Relaxed crystal structures

TcZn15Sn16As24N8 (P1), relaxed in r2SCAN:
{"group": "P1", "cell": {"a": 12.413, "b": 12.489, "c": 11.238, "alpha": 63.29, "beta": 63.15, "gamma": 78.14}, "sites": [["Tc", "1a", 0.6018, 0.5981, 0.6473], ["Zn", "1a", 0.8947, 0.1478, 0.9779], ["Zn", "1a", 0.106, 0.8517, 0.0221], ["Zn", "1a", 0.3928, 0.399, 0.3557], ["Zn", "1a", 0.6074, 0.1026, 0.3958], ["Zn", "1a", 0.895, 0.6498, 0.7294], ["Zn", "1a", 0.1079, 0.3518, 0.7706], ["Zn", "1a", 0.3926, 0.8999, 0.1051], ["Zn", "1a", 0.6055, 0.603, 0.1471], ["Zn", "1a", 0.8944, 0.147, 0.4795], ["Zn", "1a", 0.1059, 0.8527, 0.5211], ["Zn", "1a", 0.3918, 0.3956, 0.8624], ["Zn", "1a", 0.6073, 0.1013, 0.8976], ["Zn", "1a", 0.8932, 0.6442, 0.2334], ["Zn", "1a", 0.1061, 0.3513, 0.272], ["Zn", "1a", 0.3932, 0.8995, 0.6027], ["Sn", "1a", 0.616, 0.3913, 0.0348], ["Sn", "1a", 0.8834, 0.3632, 0.6657], ["Sn", "1a", 0.1179, 0.6398, 0.4075], ["Sn", "1a", 0.3855, 0.6124, 0.0378], ["Sn", "1a", 0.6137, 0.8889, 0.7854], ["Sn", "1a", 0.8832, 0.8603, 0.4149], ["Sn", "1a", 0.1168, 0.1388, 0.1589], ["Sn", "1a", 0.3841, 0.112, 0.7898], ["Sn", "1a", 0.6225, 0.3849, 0.5324], ["Sn", "1a", 0.8835, 0.3598, 0.1642], ["Sn", "1a", 0.1153, 0.639, 0.9106], ["Sn", "1a", 0.3818, 0.6154, 0.5379], ["Sn", "1a", 0.6164, 0.889, 0.2871], ["Sn", "1a", 0.8823, 0.8599, 0.9158], ["Sn", "1a", 0.1181, 0.1381, 0.6589], ["Sn", "1a", 0.3832, 0.1124, 0.2896], ["As", "1a", -0.0003, -0.0006, 0.6374], ["As", "1a", 0.7414, 0.526, 0.7592], ["As", "1a", 0.754, 0.2305, 0.6551], ["As", "1a", 0.5018, 0.2498, 0.0114], ["As", "1a", 0.2496, 0.7683, 0.1359], ["As", "1a", 0.2497, 0.484, 0.0305], ["As", "1a", 0.0013, 0.4997, 0.3859], ["As", "1a", 0.7487, 0.0159, 0.5135], ["As", "1a", 0.7447, 0.7248, 0.416], ["As", "1a", 0.5054, 0.7437, 0.7503], ["As", "1a", 0.2494, 0.2677, 0.8873], ["As", "1a", 0.2529, 0.9818, 0.7795], ["As", "1a", -0.0004, 0.0004, 0.1349], ["As", "1a", 0.7494, 0.5162, 0.261], ["As", "1a", 0.7518, 0.2331, 0.1505], ["As", "1a", 0.4998, 0.2503, 0.5104], ["As", "1a", 0.246, 0.7691, 0.6391], ["As", "1a", 0.2514, 0.484, 0.5283], ["As", "1a", 0, 0.499, 0.8857], ["As", "1a", 0.7495, 0.0153, 0.0142], ["As", "1a", 0.7499, 0.7329, 0.903], ["As", "1a", 0.5, 0.7522, 0.2598], ["As", "1a", 0.2486, 0.2676, 0.388], ["As", "1a", 0.2507, 0.9838, 0.2791], ["N", "1a", 0.0019, 0.2496, 0.7677], ["N", "1a", 0.4988, 0.5003, 0.1456], ["N", "1a", 0.0004, 0.7497, 0.5181], ["N", "1a", 0.4995, 0.0015, 0.8944], ["N", "1a", 0, 0.2494, 0.2684], ["N", "1a", 0.5016, 0.4967, 0.6465], ["N", "1a", -0.0021, 0.7491, 0.0218], ["N", "1a", 0.4993, 0.0018, 0.3932]]}

WZn15Sn16As24N8 (P1), relaxed in r2SCAN:
{"group": "P1", "cell": {"a": 12.417, "b": 12.493, "c": 11.249, "alpha": 63.49, "beta": 63.24, "gamma": 78.4}, "sites": [["W", "1a", 0.5989, 0.5989, 0.6459], ["Zn", "1a", 0.8955, 0.147, 0.9775], ["Zn", "1a", 0.1065, 0.8518, 0.0212], ["Zn", "1a", 0.3936, 0.3989, 0.3565], ["Zn", "1a", 0.6072, 0.103, 0.3965], ["Zn", "1a", 0.8939, 0.6486, 0.7293], ["Zn", "1a", 0.108, 0.3522, 0.7708], ["Zn", "1a", 0.3926, 0.9004, 0.1047], ["Zn", "1a", 0.6057, 0.6033, 0.1471], ["Zn", "1a", 0.8954, 0.1454, 0.4783], ["Zn", "1a", 0.1047, 0.8527, 0.5205], ["Zn", "1a", 0.3896, 0.3935, 0.8668], ["Zn", "1a", 0.6072, 0.1019, 0.8976], ["Zn", "1a", 0.8948, 0.6444, 0.229], ["Zn", "1a", 0.1052, 0.3514, 0.2736], ["Zn", "1a", 0.3919, 0.9016, 0.6017], ["Sn", "1a", 0.6163, 0.3895, 0.0379], ["Sn", "1a", 0.8849, 0.3614, 0.6658], ["Sn", "1a", 0.1174, 0.6392, 0.4073], ["Sn", "1a", 0.3833, 0.6099, 0.0416], ["Sn", "1a", 0.6135, 0.8887, 0.7872], ["Sn", "1a", 0.8837, 0.8598, 0.4147], ["Sn", "1a", 0.1169, 0.1385, 0.1586], ["Sn", "1a", 0.3852, 0.1127, 0.7892], ["Sn", "1a", 0.6272, 0.3849, 0.5318], ["Sn", "1a", 0.8845, 0.3585, 0.1638], ["Sn", "1a", 0.1148, 0.6391, 0.9093], ["Sn", "1a", 0.3795, 0.619, 0.5359], ["Sn", "1a", 0.6166, 0.8914, 0.2848], ["Sn", "1a", 0.883, 0.86, 0.9142], ["Sn", "1a", 0.1186, 0.1382, 0.6587], ["Sn", "1a", 0.3827, 0.1124, 0.2898], ["As", "1a", 0.0002, -0.0006, 0.6366], ["As", "1a", 0.7404, 0.5207, 0.762], ["As", "1a", 0.7561, 0.2278, 0.6549], ["As", "1a", 0.5016, 0.2493, 0.0124], ["As", "1a", 0.2493, 0.7682, 0.1359], ["As", "1a", 0.2473, 0.4839, 0.0314], ["As", "1a", -0.0008, 0.5002, 0.3863], ["As", "1a", 0.7479, 0.014, 0.5144], ["As", "1a", 0.747, 0.7265, 0.409], ["As", "1a", 0.4992, 0.746, 0.7557], ["As", "1a", 0.2491, 0.2671, 0.8874], ["As", "1a", 0.2529, 0.983, 0.7789], ["As", "1a", -0.0005, -0.0005, 0.135], ["As", "1a", 0.7505, 0.5154, 0.2591], ["As", "1a", 0.7525, 0.2308, 0.1515], ["As", "1a", 0.5013, 0.2523, 0.5106], ["As", "1a", 0.244, 0.7709, 0.6389], ["As", "1a", 0.2512, 0.4843, 0.528], ["As", "1a", -0.001, 0.4986, 0.8853], ["As", "1a", 0.7502, 0.0156, 0.012], ["As", "1a", 0.7502, 0.7318, 0.9028], ["As", "1a", 0.5002, 0.7531, 0.2583], ["As", "1a", 0.2489, 0.2678, 0.3881], ["As", "1a", 0.25, 0.9836, 0.279], ["N", "1a", 0.0027, 0.249, 0.768], ["N", "1a", 0.4987, 0.5003, 0.146], ["N", "1a", -0.0006, 0.7484, 0.5185], ["N", "1a", 0.4994, 0.0021, 0.8947], ["N", "1a", 0.0004, 0.2488, 0.2683], ["N", "1a", 0.4974, 0.4987, 0.6493], ["N", "1a", -0.0012, 0.7496, 0.0194], ["N", "1a", 0.4989, 0.0025, 0.3932]]}

NbZn15Sn16As24N8 (P1), relaxed in r2SCAN:
{"group": "P1", "cell": {"a": 12.445, "b": 12.516, "c": 11.27, "alpha": 63.26, "beta": 63.1, "gamma": 78.11}, "sites": [["Nb", "1a", 0.5994, 0.5986, 0.6485], ["Zn", "1a", 0.894, 0.148, 0.9785], ["Zn", "1a", 0.1061, 0.8517, 0.0218], ["Zn", "1a", 0.3929, 0.3983, 0.3548], ["Zn", "1a", 0.6072, 0.1019, 0.3955], ["Zn", "1a", 0.8967, 0.6503, 0.73], ["Zn", "1a", 0.106, 0.3521, 0.7711], ["Zn", "1a", 0.3929, 0.8992, 0.105], ["Zn", "1a", 0.6064, 0.6022, 0.1467], ["Zn", "1a", 0.8948, 0.1477, 0.4789], ["Zn", "1a", 0.1065, 0.8534, 0.5208], ["Zn", "1a", 0.389, 0.3937, 0.8613], ["Zn", "1a", 0.6064, 0.1019, 0.898], ["Zn", "1a", 0.8951, 0.6452, 0.2294], ["Zn", "1a", 0.1072, 0.3515, 0.2709], ["Zn", "1a", 0.3923, 0.9006, 0.6028], ["Sn", "1a", 0.6157, 0.3886, 0.0372], ["Sn", "1a", 0.8854, 0.3609, 0.6625], ["Sn", "1a", 0.1159, 0.6401, 0.4083], ["Sn", "1a", 0.3831, 0.6113, 0.0425], ["Sn", "1a", 0.6174, 0.8911, 0.7856], ["Sn", "1a", 0.8857, 0.8634, 0.4139], ["Sn", "1a", 0.1167, 0.139, 0.1592], ["Sn", "1a", 0.3835, 0.1106, 0.7905], ["Sn", "1a", 0.6202, 0.3833, 0.5311], ["Sn", "1a", 0.8844, 0.3604, 0.1638], ["Sn", "1a", 0.1165, 0.6394, 0.9096], ["Sn", "1a", 0.378, 0.6142, 0.5364], ["Sn", "1a", 0.6154, 0.8896, 0.2846], ["Sn", "1a", 0.8836, 0.8607, 0.9148], ["Sn", "1a", 0.1173, 0.1386, 0.6588], ["Sn", "1a", 0.3834, 0.1118, 0.2892], ["As", "1a", -0.0002, 0.0002, 0.6363], ["As", "1a", 0.7505, 0.5171, 0.7647], ["As", "1a", 0.7527, 0.2305, 0.6544], ["As", "1a", 0.5008, 0.2504, 0.0106], ["As", "1a", 0.248, 0.7683, 0.1377], ["As", "1a", 0.251, 0.4843, 0.0288], ["As", "1a", 0.0015, 0.5001, 0.3842], ["As", "1a", 0.7484, 0.0172, 0.5128], ["As", "1a", 0.7534, 0.7335, 0.4022], ["As", "1a", 0.4986, 0.7526, 0.7619], ["As", "1a", 0.2478, 0.2664, 0.8872], ["As", "1a", 0.2512, 0.9828, 0.7788], ["As", "1a", 0.0006, 0.001, 0.1343], ["As", "1a", 0.7494, 0.5162, 0.2611], ["As", "1a", 0.7524, 0.2323, 0.1523], ["As", "1a", 0.4982, 0.2491, 0.5108], ["As", "1a", 0.247, 0.7688, 0.6383], ["As", "1a", 0.2493, 0.4827, 0.5273], ["As", "1a", 0.0012, 0.4998, 0.8856], ["As", "1a", 0.7493, 0.0161, 0.0129], ["As", "1a", 0.7512, 0.7327, 0.9035], ["As", "1a", 0.4998, 0.751, 0.2593], ["As", "1a", 0.2488, 0.2669, 0.3875], ["As", "1a", 0.2511, 0.9838, 0.2781], ["N", "1a", 0.0007, 0.2496, 0.7678], ["N", "1a", 0.4998, 0.5001, 0.145], ["N", "1a", 0.0003, 0.7505, 0.5186], ["N", "1a", 0.4997, 0.0011, 0.8945], ["N", "1a", 0.0004, 0.25, 0.2682], ["N", "1a", 0.4965, 0.496, 0.6442], ["N", "1a", -0.0006, 0.7497, 0.0193], ["N", "1a", 0.4997, 0.0009, 0.3931]]}

Zn2Sn2As3N (C2), relaxed in HSEsol:
{"group": "C2", "cell": {"a": 12.231, "b": 5.579, "c": 5.525, "beta": 116.36}, "sites": [["Zn", "4c", 0.1059, 0, 0.8088], ["Sn", "4c", 0.1173, 0.4259, 0.3954], ["As", "2a", 0, 0.7246, 0], ["As", "4c", 0.2488, 0.7083, 0.7825], ["N", "2b", 0, 0.2162, 0.5]]}

RhZn16Sn15As24N8 (P1), relaxed in r2SCAN:
{"group": "P1", "cell": {"a": 12.367, "b": 12.48, "c": 11.174, "alpha": 63.03, "beta": 63.28, "gamma": 78.06}, "sites": [["Zn", "1a", 0.6066, 0.6019, 0.6461], ["Zn", "1a", 0.8917, 0.1534, 0.9687], ["Zn", "1a", 0.1032, 0.8589, 0.0099], ["Zn", "1a", 0.3924, 0.4046, 0.3418], ["Zn", "1a", 0.607, 0.1143, 0.374], ["Zn", "1a", 0.8874, 0.647, 0.7251], ["Zn", "1a", 0.1074, 0.357, 0.7616], ["Zn", "1a", 0.392, 0.9043, 0.0944], ["Zn", "1a", 0.6072, 0.6064, 0.1325], ["Zn", "1a", 0.8925, 0.1548, 0.4668], ["Zn", "1a", 0.104, 0.8553, 0.5125], ["Zn", "1a", 0.3982, 0.4042, 0.8469], ["Zn", "1a", 0.6064, 0.1066, 0.8857], ["Zn", "1a", 0.8927, 0.6518, 0.2202], ["Zn", "1a", 0.1021, 0.3579, 0.2596], ["Zn", "1a", 0.392, 0.9052, 0.5934], ["Rh", "1a", 0.5971, 0.3966, 0.0366], ["Sn", "1a", 0.8799, 0.3667, 0.6599], ["Sn", "1a", 0.1152, 0.644, 0.3999], ["Sn", "1a", 0.381, 0.6202, 0.0294], ["Sn", "1a", 0.6149, 0.8985, 0.7684], ["Sn", "1a", 0.8811, 0.8663, 0.4054], ["Sn", "1a", 0.1156, 0.1452, 0.1484], ["Sn", "1a", 0.3823, 0.1183, 0.7776], ["Sn", "1a", 0.6166, 0.3949, 0.5231], ["Sn", "1a", 0.8755, 0.3646, 0.1495], ["Sn", "1a", 0.1158, 0.6445, 0.8983], ["Sn", "1a", 0.3831, 0.6159, 0.5298], ["Sn", "1a", 0.6152, 0.8911, 0.2786], ["Sn", "1a", 0.8818, 0.8666, 0.9022], ["Sn", "1a", 0.117, 0.1457, 0.6456], ["Sn", "1a", 0.3875, 0.12, 0.2724], ["As", "1a", -0.0004, 0.0063, 0.6232], ["As", "1a", 0.7318, 0.5015, 0.7887], ["As", "1a", 0.7516, 0.2379, 0.6431], ["As", "1a", 0.5178, 0.264, -0.0061], ["As", "1a", 0.2446, 0.7759, 0.1276], ["As", "1a", 0.2505, 0.4893, 0.0189], ["As", "1a", -0.0023, 0.5047, 0.3788], ["As", "1a", 0.7478, 0.0276, 0.494], ["As", "1a", 0.7509, 0.7329, 0.3995], ["As", "1a", 0.4988, 0.7568, 0.7488], ["As", "1a", 0.2527, 0.2737, 0.8781], ["As", "1a", 0.25, 0.9892, 0.7676], ["As", "1a", -0.0025, 0.0076, 0.1255], ["As", "1a", 0.7484, 0.5223, 0.2498], ["As", "1a", 0.7352, 0.252, 0.1192], ["As", "1a", 0.4999, 0.257, 0.498], ["As", "1a", 0.2484, 0.7727, 0.626], ["As", "1a", 0.2512, 0.4875, 0.518], ["As", "1a", 0.0001, 0.5059, 0.8736], ["As", "1a", 0.7474, 0.0197, 0.0053], ["As", "1a", 0.7483, 0.7411, 0.8892], ["As", "1a", 0.5, 0.7551, 0.2497], ["As", "1a", 0.2483, 0.2737, 0.3729], ["As", "1a", 0.2512, 0.9897, 0.2678], ["N", "1a", 0.0011, 0.2545, 0.7581], ["N", "1a", 0.4962, 0.5102, 0.1337], ["N", "1a", -0.0044, 0.7523, 0.5123], ["N", "1a", 0.4989, 0.0067, 0.882], ["N", "1a", -0.0041, 0.2571, 0.2539], ["N", "1a", 0.5008, 0.5055, 0.6334], ["N", "1a", -0.0018, 0.7554, 0.0077], ["N", "1a", 0.4996, 0.0059, 0.3822]]}

OsZn15Sn16As24N8 (P1), relaxed in r2SCAN:
{"group": "P1", "cell": {"a": 12.419, "b": 12.505, "c": 11.231, "alpha": 63.11, "beta": 63.03, "gamma": 77.9}, "sites": [["Os", "1a", 0.5964, 0.5914, 0.6477], ["Zn", "1a", 0.8947, 0.1481, 0.9784], ["Zn", "1a", 0.1057, 0.8516, 0.0226], ["Zn", "1a", 0.3934, 0.3992, 0.355], ["Zn", "1a", 0.6083, 0.1018, 0.3956], ["Zn", "1a", 0.8952, 0.652, 0.7274], ["Zn", "1a", 0.1075, 0.3525, 0.7702], ["Zn", "1a", 0.3931, 0.9007, 0.1048], ["Zn", "1a", 0.6065, 0.6034, 0.1449], ["Zn", "1a", 0.8943, 0.1469, 0.4794], ["Zn", "1a", 0.1067, 0.8538, 0.5206], ["Zn", "1a", 0.3911, 0.3943, 0.8644], ["Zn", "1a", 0.608, 0.1007, 0.8982], ["Zn", "1a", 0.8914, 0.6426, 0.2375], ["Zn", "1a", 0.1058, 0.3507, 0.2725], ["Zn", "1a", 0.3934, 0.8986, 0.6029], ["Sn", "1a", 0.6169, 0.3934, 0.0311], ["Sn", "1a", 0.8813, 0.365, 0.6663], ["Sn", "1a", 0.1194, 0.6408, 0.4062], ["Sn", "1a", 0.386, 0.6118, 0.0361], ["Sn", "1a", 0.6109, 0.8883, 0.7854], ["Sn", "1a", 0.8822, 0.8593, 0.4164], ["Sn", "1a", 0.1166, 0.1384, 0.159], ["Sn", "1a", 0.3838, 0.1122, 0.7902], ["Sn", "1a", 0.6237, 0.382, 0.5306], ["Sn", "1a", 0.8838, 0.3602, 0.1632], ["Sn", "1a", 0.1141, 0.6388, 0.912], ["Sn", "1a", 0.3813, 0.6165, 0.5372], ["Sn", "1a", 0.6156, 0.887, 0.2895], ["Sn", "1a", 0.8819, 0.8594, 0.9176], ["Sn", "1a", 0.1177, 0.1387, 0.6589], ["Sn", "1a", 0.3839, 0.113, 0.2894], ["As", "1a", -0.0004, -0.0003, 0.6386], ["As", "1a", 0.7403, 0.5329, 0.7547], ["As", "1a", 0.755, 0.2303, 0.6559], ["As", "1a", 0.5029, 0.2504, 0.011], ["As", "1a", 0.2519, 0.769, 0.1333], ["As", "1a", 0.2489, 0.4837, 0.0313], ["As", "1a", 0.0024, 0.4999, 0.3866], ["As", "1a", 0.7495, 0.0164, 0.5137], ["As", "1a", 0.7417, 0.7224, 0.4233], ["As", "1a", 0.5078, 0.7394, 0.747], ["As", "1a", 0.2489, 0.268, 0.8872], ["As", "1a", 0.2533, 0.9817, 0.78], ["As", "1a", -0.0008, 0, 0.1359], ["As", "1a", 0.7494, 0.5162, 0.2605], ["As", "1a", 0.7514, 0.2347, 0.1495], ["As", "1a", 0.4997, 0.2488, 0.5098], ["As", "1a", 0.2455, 0.7693, 0.6401], ["As", "1a", 0.2522, 0.4844, 0.5279], ["As", "1a", -0.0002, 0.4999, 0.8848], ["As", "1a", 0.7496, 0.0145, 0.0169], ["As", "1a", 0.7501, 0.7351, 0.9014], ["As", "1a", 0.5007, 0.7521, 0.2592], ["As", "1a", 0.2488, 0.2682, 0.3878], ["As", "1a", 0.2516, 0.9848, 0.2789], ["N", "1a", 0.0009, 0.251, 0.7676], ["N", "1a", 0.4994, 0.5008, 0.1443], ["N", "1a", 0.0031, 0.7513, 0.5162], ["N", "1a", 0.5, 0.0032, 0.8944], ["N", "1a", 0.0001, 0.2498, 0.2679], ["N", "1a", 0.4986, 0.4909, 0.6443], ["N", "1a", -0.003, 0.7484, 0.0248], ["N", "1a", 0.4998, 0.0012, 0.3935]]}

IrZn16Sn15As24N8 (P1), relaxed in r2SCAN:
{"group": "P1", "cell": {"a": 12.375, "b": 12.476, "c": 11.177, "alpha": 63.1, "beta": 63.25, "gamma": 78.07}, "sites": [["Zn", "1a", 0.6066, 0.6019, 0.6461], ["Zn", "1a", 0.8915, 0.1535, 0.97], ["Zn", "1a", 0.103, 0.8589, 0.0112], ["Zn", "1a", 0.3917, 0.4018, 0.3456], ["Zn", "1a", 0.6073, 0.1128, 0.3755], ["Zn", "1a", 0.887, 0.6465, 0.7261], ["Zn", "1a", 0.1074, 0.3568, 0.7628], ["Zn", "1a", 0.3918, 0.9043, 0.0955], ["Zn", "1a", 0.6082, 0.6067, 0.1339], ["Zn", "1a", 0.8923, 0.1544, 0.4684], ["Zn", "1a", 0.1038, 0.8549, 0.5139], ["Zn", "1a", 0.398, 0.4038, 0.8476], ["Zn", "1a", 0.6064, 0.1068, 0.887], ["Zn", "1a", 0.8927, 0.6518, 0.2209], ["Zn", "1a", 0.1021, 0.3576, 0.2609], ["Zn", "1a", 0.3918, 0.9046, 0.5946], ["Ir", "1a", 0.5974, 0.4001, 0.038], ["Sn", "1a", 0.8807, 0.3664, 0.6608], ["Sn", "1a", 0.115, 0.6436, 0.401], ["Sn", "1a", 0.3798, 0.6206, 0.0293], ["Sn", "1a", 0.6146, 0.8984, 0.7701], ["Sn", "1a", 0.881, 0.8658, 0.4068], ["Sn", "1a", 0.1155, 0.1447, 0.1497], ["Sn", "1a", 0.3821, 0.118, 0.7789], ["Sn", "1a", 0.6167, 0.3946, 0.5242], ["Sn", "1a", 0.8758, 0.3636, 0.1509], ["Sn", "1a", 0.1152, 0.6442, 0.8994], ["Sn", "1a", 0.3829, 0.6154, 0.531], ["Sn", "1a", 0.6151, 0.8904, 0.2794], ["Sn", "1a", 0.8815, 0.8667, 0.9036], ["Sn", "1a", 0.1172, 0.1449, 0.6471], ["Sn", "1a", 0.3876, 0.1192, 0.2736], ["As", "1a", -0.0007, 0.006, 0.6246], ["As", "1a", 0.7316, 0.5025, 0.7884], ["As", "1a", 0.7513, 0.2379, 0.6447], ["As", "1a", 0.5175, 0.2664, -0.0038], ["As", "1a", 0.2444, 0.7757, 0.129], ["As", "1a", 0.2499, 0.4887, 0.0196], ["As", "1a", -0.0024, 0.5046, 0.3794], ["As", "1a", 0.7476, 0.0269, 0.4959], ["As", "1a", 0.7508, 0.7328, 0.4001], ["As", "1a", 0.4991, 0.7565, 0.7496], ["As", "1a", 0.2523, 0.2734, 0.8795], ["As", "1a", 0.2501, 0.9886, 0.7688], ["As", "1a", -0.0031, 0.0072, 0.1271], ["As", "1a", 0.7489, 0.5215, 0.2512], ["As", "1a", 0.7339, 0.2519, 0.1214], ["As", "1a", 0.5007, 0.2559, 0.4994], ["As", "1a", 0.2481, 0.7723, 0.6272], ["As", "1a", 0.2511, 0.4873, 0.5188], ["As", "1a", -0.0005, 0.5056, 0.8749], ["As", "1a", 0.7467, 0.02, 0.0068], ["As", "1a", 0.7483, 0.7411, 0.8902], ["As", "1a", 0.4993, 0.7544, 0.2508], ["As", "1a", 0.2479, 0.2727, 0.3744], ["As", "1a", 0.2508, 0.9893, 0.2692], ["N", "1a", 0.0012, 0.2539, 0.7595], ["N", "1a", 0.4969, 0.5081, 0.1343], ["N", "1a", -0.0045, 0.7518, 0.5135], ["N", "1a", 0.4987, 0.0069, 0.8835], ["N", "1a", -0.004, 0.2565, 0.2555], ["N", "1a", 0.5005, 0.5052, 0.6343], ["N", "1a", -0.002, 0.7555, 0.0087], ["N", "1a", 0.4994, 0.0049, 0.3836]]}

RuZn16Sn15As24N8 (P1), relaxed in r2SCAN:
{"group": "P1", "cell": {"a": 12.382, "b": 12.449, "c": 11.183, "alpha": 63.23, "beta": 63.14, "gamma": 77.94}, "sites": [["Zn", "1a", 0.6066, 0.6019, 0.6461], ["Zn", "1a", 0.8882, 0.1544, 0.9743], ["Zn", "1a", 0.1026, 0.8585, 0.0128], ["Zn", "1a", 0.3913, 0.3992, 0.3474], ["Zn", "1a", 0.6062, 0.1101, 0.3794], ["Zn", "1a", 0.8866, 0.6471, 0.725], ["Zn", "1a", 0.1054, 0.357, 0.7647], ["Zn", "1a", 0.391, 0.9032, 0.0973], ["Zn", "1a", 0.6085, 0.6031, 0.1353], ["Zn", "1a", 0.8916, 0.1534, 0.4711], ["Zn", "1a", 0.1032, 0.8547, 0.5151], ["Zn", "1a", 0.3963, 0.4031, 0.8485], ["Zn", "1a", 0.6056, 0.1078, 0.8876], ["Zn", "1a", 0.8918, 0.6525, 0.222], ["Zn", "1a", 0.1019, 0.3568, 0.2632], ["Zn", "1a", 0.3907, 0.9043, 0.5959], ["Ru", "1a", 0.6009, 0.3997, 0.036], ["Sn", "1a", 0.8789, 0.3677, 0.6616], ["Sn", "1a", 0.1148, 0.643, 0.4018], ["Sn", "1a", 0.3799, 0.6173, 0.0306], ["Sn", "1a", 0.6137, 0.8971, 0.7734], ["Sn", "1a", 0.8801, 0.8658, 0.4081], ["Sn", "1a", 0.115, 0.1437, 0.1513], ["Sn", "1a", 0.3806, 0.1174, 0.7816], ["Sn", "1a", 0.6156, 0.3941, 0.5255], ["Sn", "1a", 0.8771, 0.3632, 0.1528], ["Sn", "1a", 0.1141, 0.6444, 0.9006], ["Sn", "1a", 0.3819, 0.6146, 0.5324], ["Sn", "1a", 0.6142, 0.8895, 0.2799], ["Sn", "1a", 0.8799, 0.8671, 0.9054], ["Sn", "1a", 0.1146, 0.1449, 0.6508], ["Sn", "1a", 0.3866, 0.1186, 0.2747], ["As", "1a", -0.0016, 0.0054, 0.6271], ["As", "1a", 0.7324, 0.506, 0.786], ["As", "1a", 0.7499, 0.2384, 0.6463], ["As", "1a", 0.5146, 0.2692, -0.0008], ["As", "1a", 0.2449, 0.7738, 0.1298], ["As", "1a", 0.248, 0.4879, 0.0209], ["As", "1a", -0.0033, 0.5044, 0.3804], ["As", "1a", 0.7463, 0.0258, 0.4997], ["As", "1a", 0.7496, 0.7335, 0.4007], ["As", "1a", 0.4978, 0.7563, 0.7516], ["As", "1a", 0.2498, 0.2733, 0.8812], ["As", "1a", 0.2488, 0.9884, 0.7707], ["As", "1a", -0.0043, 0.0068, 0.1285], ["As", "1a", 0.7487, 0.521, 0.2533], ["As", "1a", 0.7316, 0.253, 0.1298], ["As", "1a", 0.4993, 0.2544, 0.5026], ["As", "1a", 0.2473, 0.772, 0.6286], ["As", "1a", 0.2505, 0.4861, 0.5202], ["As", "1a", -0.0021, 0.5062, 0.8765], ["As", "1a", 0.7448, 0.0209, 0.0086], ["As", "1a", 0.748, 0.74, 0.8925], ["As", "1a", 0.4985, 0.7519, 0.2518], ["As", "1a", 0.2462, 0.2711, 0.3779], ["As", "1a", 0.2498, 0.9882, 0.2712], ["N", "1a", -0.0024, 0.2548, 0.763], ["N", "1a", 0.4987, 0.5011, 0.1349], ["N", "1a", -0.0046, 0.7523, 0.5135], ["N", "1a", 0.4975, 0.0071, 0.8861], ["N", "1a", -0.0041, 0.2553, 0.2585], ["N", "1a", 0.4994, 0.505, 0.6358], ["N", "1a", -0.0033, 0.7561, 0.0101], ["N", "1a", 0.4982, 0.0038, 0.385]]}

AgZn16Sn15As24N8 (P1), relaxed in r2SCAN:
{"group": "P1", "cell": {"a": 12.411, "b": 12.516, "c": 11.177, "alpha": 62.68, "beta": 63.52, "gamma": 77.99}, "sites": [["Zn", "1a", 0.6066, 0.6019, 0.6461], ["Zn", "1a", 0.8954, 0.1531, 0.9606], ["Zn", "1a", 0.1027, 0.8604, 0.0059], ["Zn", "1a", 0.3886, 0.4115, 0.341], ["Zn", "1a", 0.6067, 0.1199, 0.369], ["Zn", "1a", 0.891, 0.6504, 0.7184], ["Zn", "1a", 0.1058, 0.3584, 0.7592], ["Zn", "1a", 0.3921, 0.9053, 0.0916], ["Zn", "1a", 0.6032, 0.6114, 0.1307], ["Zn", "1a", 0.893, 0.157, 0.4639], ["Zn", "1a", 0.1049, 0.8578, 0.5088], ["Zn", "1a", 0.397, 0.4057, 0.8437], ["Zn", "1a", 0.6028, 0.1059, 0.885], ["Zn", "1a", 0.8924, 0.6518, 0.218], ["Zn", "1a", 0.1057, 0.3592, 0.2546], ["Zn", "1a", 0.394, 0.9071, 0.5901], ["Ag", "1a", 0.5979, 0.3994, 0.0367], ["Sn", "1a", 0.8832, 0.3667, 0.6511], ["Sn", "1a", 0.115, 0.6472, 0.3966], ["Sn", "1a", 0.3784, 0.6238, 0.0298], ["Sn", "1a", 0.6154, 0.8984, 0.7645], ["Sn", "1a", 0.8817, 0.8689, 0.4011], ["Sn", "1a", 0.1161, 0.1473, 0.1459], ["Sn", "1a", 0.3828, 0.1192, 0.7742], ["Sn", "1a", 0.6169, 0.3966, 0.5205], ["Sn", "1a", 0.8786, 0.3679, 0.1471], ["Sn", "1a", 0.1168, 0.6466, 0.8954], ["Sn", "1a", 0.3833, 0.6191, 0.5276], ["Sn", "1a", 0.6158, 0.8952, 0.2758], ["Sn", "1a", 0.8813, 0.8667, 0.8996], ["Sn", "1a", 0.1185, 0.1466, 0.6403], ["Sn", "1a", 0.3851, 0.1205, 0.2706], ["As", "1a", 0, 0.0071, 0.6204], ["As", "1a", 0.7479, 0.5071, 0.77], ["As", "1a", 0.7517, 0.2376, 0.6404], ["As", "1a", 0.5079, 0.2531, -0.0083], ["As", "1a", 0.2424, 0.78, 0.1247], ["As", "1a", 0.2525, 0.4917, 0.015], ["As", "1a", 0.0016, 0.5066, 0.3717], ["As", "1a", 0.7488, 0.0302, 0.4896], ["As", "1a", 0.7516, 0.7342, 0.3973], ["As", "1a", 0.499, 0.7565, 0.7468], ["As", "1a", 0.2523, 0.2747, 0.8743], ["As", "1a", 0.2508, 0.9903, 0.7643], ["As", "1a", -0.0007, 0.0095, 0.1213], ["As", "1a", 0.7475, 0.5246, 0.2462], ["As", "1a", 0.7512, 0.2473, 0.1156], ["As", "1a", 0.4991, 0.2606, 0.4944], ["As", "1a", 0.2492, 0.7758, 0.6231], ["As", "1a", 0.2486, 0.4912, 0.5191], ["As", "1a", 0.0017, 0.5082, 0.871], ["As", "1a", 0.7491, 0.0206, 0.0002], ["As", "1a", 0.7496, 0.7408, 0.8858], ["As", "1a", 0.5013, 0.7597, 0.2482], ["As", "1a", 0.2506, 0.2759, 0.3691], ["As", "1a", 0.2506, 0.9896, 0.2657], ["N", "1a", 0.0036, 0.2554, 0.7514], ["N", "1a", 0.4864, 0.5218, 0.1397], ["N", "1a", -0.0027, 0.7566, 0.5068], ["N", "1a", 0.4993, 0.0049, 0.8779], ["N", "1a", -0.0017, 0.2588, 0.2517], ["N", "1a", 0.5016, 0.5069, 0.6312], ["N", "1a", -0.0018, 0.7564, 0.0054], ["N", "1a", 0.5007, 0.0103, 0.3782]]}
